Relaxed surfaces of Ba2NiRh (R3m)

Miller indices refer to the conventional cell with roughly a = 4.3 Å, c = 25.6 Å. A slab's termination, or an adsorbate's site, needn't be the most stable one. Unless it was free, the lattice is the bulk crystal's, which may come from another functional.

A (0001) slab (Ba2NiRh, net moment 0.5 μB), relaxed in RPBE:
4
Lattice="4.2612 0 0 -2.1306 3.6903 0 0 0 19.9645" pbc="T T F"
Ba 0 0 7.892
Ni 2.131 1.23 9.98
Rh 0 2.46 9.984
Ba 0 0 12.072

A (0001) slab with H added as an adsorbate (Ba6HNi3Rh3, net moment 0.5 μB), relaxed in RPBE with the first 9 atoms held:
13
Lattice="0 7.3806 0 -6.3918 3.6903 0 0 0 19.9645" pbc="T T F"
Ba 0 0 6.642
Ba -2.131 3.69 6.642
Ba -4.261 7.381 6.642
Ni -2.131 1.23 8.73
Rh -4.261 2.46 8.734
Rh 0 2.46 8.734
Ni -4.261 4.92 8.73
Ni 0 4.92 8.73
Rh -2.131 6.151 8.734
Ba -2.028 3.75 10.853
Ba 0 7.262 10.853
Ba -4.364 7.44 10.853
H 0 4.92 12.266

A (0001) slab with H added as an adsorbate (Ba6HNi3Rh3, net moment 0.5 μB), relaxed in RPBE with the first 9 atoms held:
13
Lattice="0 7.3806 0 -6.3918 3.6903 0 0 0 19.9645" pbc="T T F"
Ba 0 0 6.642
Ba -2.131 3.69 6.642
Ba -4.261 7.381 6.642
Ni -2.131 1.23 8.73
Rh -4.261 2.46 8.734
Rh 0 2.46 8.734
Ni -4.261 4.92 8.73
Ni 0 4.92 8.73
Rh -2.131 6.151 8.734
Ba 0 0.126 10.855
Ba -2.022 3.628 10.855
Ba -4.37 7.318 10.855
H 0 2.46 12.31
